Relaxed structures: Fm-3m SrS(100) on Pnma SrCaSi(100)

5 cells of SrS(100) on 2 of SrCaSi(100), with [031] along [001]; the film is strained by +3.1% and −4.4% in the plane and +0.4% along its normal. The learned potential PET-MAD placed the film on the substrate, for up to three pairs of terminations. DFT then relaxed up to 6 Å on each side of the interface, with the rest of the substrate held and the rest of the film rigid, and the same atoms of each slab alone.

The interface (24 Ca, 30 S, 24 Si and 54 Sr atoms), relaxed in r2SCAN+rVV10:
132
Lattice="0 9.1053 0 -9.8219 0 0 0 0 56" pbc="T T F"
Sr -8.594 7.402 7.576
Sr -3.683 7.402 7.576
Ca -8.6 3.647 8.208
Ca -3.689 3.647 8.208
Si -6.138 5.574 8.82
Si -1.227 5.574 8.82
Si -8.596 0.948 9.396
Si -3.685 0.948 9.396
Ca -6.138 8.548 9.972
Ca -1.227 8.548 9.972
Sr -6.137 2.92 10.929
Sr -1.226 2.92 10.929
Sr -8.593 6.197 11.303
Sr -3.682 6.197 11.303
Ca -8.595 0.663 12.383
Ca -3.684 0.663 12.383
Si -6.139 8.139 13.018
Si -1.228 8.139 13.018
Si -8.594 3.587 13.29
Si -3.683 3.587 13.29
Ca -6.139 5.227 13.979
Ca -1.228 5.227 13.979
Sr -6.139 1.633 14.998
Sr -1.228 1.633 14.998
Sr -8.594 7.472 15.343
Sr -3.683 7.472 15.343
Ca -8.594 3.878 16.362
Ca -3.683 3.878 16.362
Si -6.139 5.519 17.051
Si -1.228 5.519 17.051
Si -8.594 0.966 17.323
Si -3.683 0.966 17.323
Ca -6.139 8.431 18.012
Ca -1.228 8.431 18.012
Sr -6.139 2.92 19.031
Sr -1.228 2.92 19.031
Sr -8.594 6.186 19.376
Sr -3.683 6.186 19.376
Ca -8.594 0.674 20.395
Ca -3.683 0.674 20.395
Si -6.139 8.139 21.084
Si -1.228 8.139 21.084
Si -8.594 3.587 21.356
Si -3.683 3.587 21.356
Ca -6.139 5.227 22.045
Ca -1.228 5.227 22.045
Sr -6.139 1.633 23.064
Sr -1.228 1.633 23.064
Sr -8.594 7.472 23.409
Sr -3.683 7.472 23.409
Ca -8.594 3.878 24.429
Ca -3.683 3.878 24.429
Si -6.139 5.519 25.117
Si -1.228 5.519 25.117
Si -8.594 0.966 25.389
Si -3.683 0.966 25.389
Ca -6.118 8.438 26.104
Ca -1.3 8.362 26.171
Sr -6.035 2.837 27.005
Sr -1.31 2.993 27.063
Sr -8.63 6.083 27.312
Sr -4.109 6.059 27.87
Ca -8.571 0.698 28.372
Ca -3.597 0.481 28.666
Si -6.185 8.394 29.139
Si -1.009 8.018 29.283
Si -3.506 3.359 29.436
Si -8.746 3.813 29.595
Ca -1.558 5.282 30.345
Ca -8.152 6.802 30.534
Sr -6.126 2.494 30.596
Sr -0.96 1.754 30.695
Sr -4.967 5.997 33.081
S -2.01 5.056 33.24
Sr -8.92 4.096 33.309
S -7.989 6.84 33.317
Sr -1.196 7.829 33.301
Sr -3.196 2.38 33.444
S -6.042 3.213 33.429
S -4.067 8.738 33.422
Sr -6.991 0.412 33.455
S -0.165 1.405 33.459
Sr -2.088 5.061 36.326
S -5.029 5.949 36.274
Sr -7.978 6.845 36.348
S -1.098 7.773 36.344
S -7.017 0.484 36.382
Sr -0.145 1.404 36.398
S -3.09 2.335 36.388
Sr -6.035 3.24 36.391
S -8.973 4.131 36.354
Sr -4.051 8.674 36.363
Sr -7.004 0.492 39.374
S -0.129 1.402 39.374
Sr -3.075 2.313 39.374
S -6.022 3.223 39.374
Sr -8.969 4.134 39.374
S -2.093 5.044 39.374
Sr -5.04 5.955 39.374
S -7.986 6.865 39.374
Sr -1.111 7.776 39.374
S -4.058 8.687 39.374
S -7.004 0.492 42.4
Sr -0.129 1.402 42.4
S -3.075 2.313 42.4
Sr -6.022 3.223 42.4
S -8.969 4.134 42.4
Sr -2.093 5.044 42.4
S -5.04 5.955 42.4
Sr -7.986 6.865 42.4
S -1.111 7.776 42.4
Sr -4.058 8.687 42.4
Sr -6.997 0.491 45.427
S -0.126 1.406 45.41
Sr -3.068 2.312 45.427
S -6.019 3.227 45.41
Sr -8.961 4.133 45.427
S -2.091 5.048 45.41
Sr -5.033 5.955 45.427
S -7.984 6.87 45.41
Sr -1.104 7.776 45.427
S -4.055 8.691 45.41
S -6.999 0.491 48.422
Sr -0.124 1.401 48.375
S -3.07 2.312 48.422
Sr -6.017 3.222 48.375
S -8.963 4.133 48.422
Sr -2.088 5.043 48.375
S -5.035 5.954 48.422
Sr -7.981 6.864 48.375
S -1.106 7.776 48.422
Sr -4.053 8.685 48.375

The strained slab of Fm-3m SrS(100) alone (30 S and 30 Sr atoms), relaxed in r2SCAN+rVV10:
60
Lattice="0 9.1053 0 -9.8219 0 0 0 0 28.8" pbc="T T F"
Sr -6.99 0.474 6.912
S -0.114 1.385 6.863
Sr -3.063 2.296 6.912
S -6.006 3.205 6.865
Sr -8.954 4.116 6.912
S -2.076 5.027 6.864
Sr -5.024 5.938 6.913
S -7.972 6.848 6.864
Sr -1.097 7.759 6.912
S -4.042 8.669 6.865
S -6.994 0.476 9.878
Sr -0.117 1.386 9.858
S -3.064 2.299 9.878
Sr -6.011 3.206 9.861
S -8.957 4.118 9.879
Sr -2.08 5.027 9.86
S -5.028 5.94 9.878
Sr -7.974 6.849 9.859
S -1.101 7.76 9.879
Sr -4.044 8.671 9.861
Sr -6.995 0.477 12.889
S -0.119 1.387 12.889
Sr -3.066 2.298 12.889
S -6.012 3.208 12.889
Sr -8.959 4.119 12.889
S -2.084 5.029 12.889
Sr -5.03 5.94 12.889
S -7.977 6.85 12.889
Sr -1.101 7.761 12.889
S -4.048 8.671 12.889
S -6.995 0.477 15.915
Sr -0.119 1.387 15.915
S -3.066 2.298 15.915
Sr -6.012 3.208 15.915
S -8.959 4.119 15.915
Sr -2.084 5.029 15.915
S -5.03 5.94 15.915
Sr -7.977 6.85 15.915
S -1.101 7.761 15.915
Sr -4.048 8.671 15.915
Sr -6.987 0.476 18.942
S -0.117 1.391 18.925
Sr -3.059 2.297 18.942
S -6.01 3.212 18.925
Sr -8.952 4.118 18.942
S -2.081 5.034 18.925
Sr -5.023 5.939 18.942
S -7.974 6.855 18.925
Sr -1.094 7.761 18.942
S -4.045 8.676 18.925
S -6.989 0.476 21.937
Sr -0.114 1.386 21.89
S -3.061 2.297 21.937
Sr -6.007 3.207 21.89
S -8.954 4.118 21.937
Sr -2.079 5.028 21.89
S -5.025 5.939 21.937
Sr -7.972 6.849 21.89
S -1.096 7.76 21.937
Sr -4.043 8.67 21.89
